Relaxed structures: P-4m2 Si3Ge(110) [diamond structure (100)] on P4/nmm WO3(001)

1 cell of Si3Ge(110) on 1 of WO3(001), with [001] along [100]; the film is strained by −3.1% and −3.5% in the plane and +3.0% along its normal. The learned potential PET-MAD placed the film on the substrate, for up to three pairs of terminations. DFT then relaxed up to 6 Å on each side of the interface, with the rest of the substrate held and the rest of the film rigid, and the same atoms of each slab alone.

The strained slab of P-4m2 Si3Ge(110) [diamond structure (100)] alone (Ge9H4Si27), relaxed in r2SCAN+rVV10:
40
Lattice="5.3025 0 0 0 5.3025 0 0 0 40.32" pbc="T T F"
Si 2.072 0.917 7.418
Ge 0.188 4.828 8.119
Si 1.866 3.032 8.335
Si 3.736 3.88 9.496
Si 1.248 1.089 9.718
Ge 5.066 2.499 10.937
Si 2.578 5.126 11.104
Si 1.214 3.745 12.395
Si 3.853 1.158 12.463
Si 2.534 2.454 13.848
Ge 5.186 5.103 13.82
Si 1.241 1.11 15.241
Si 3.826 3.799 15.243
Ge 5.186 2.452 16.637
Si 2.534 5.106 16.664
Si 3.826 1.148 18.059
Si 1.241 3.761 18.057
Si 2.534 2.454 19.48
Ge 5.186 5.103 19.453
Si 1.241 1.11 20.873
Si 3.826 3.799 20.875
Ge 5.186 2.452 22.269
Si 2.534 5.106 22.297
Si 3.826 1.148 23.692
Si 1.241 3.761 23.689
Si 2.534 2.454 25.113
Ge 5.186 5.103 25.086
Si 1.235 1.131 26.511
Si 3.833 3.781 26.503
Ge 5.18 2.462 27.923
Si 2.54 5.102 27.901
Si 3.832 1.111 29.317
Si 1.235 3.808 29.319
Si 2.503 2.428 30.673
Ge 5.248 5.177 30.728
H 3.363 3.221 31.575
H 4.453 4.325 31.702
Si 1.223 1.213 32.132
H 2.064 0.365 33.018
H 0.355 2.074 32.978
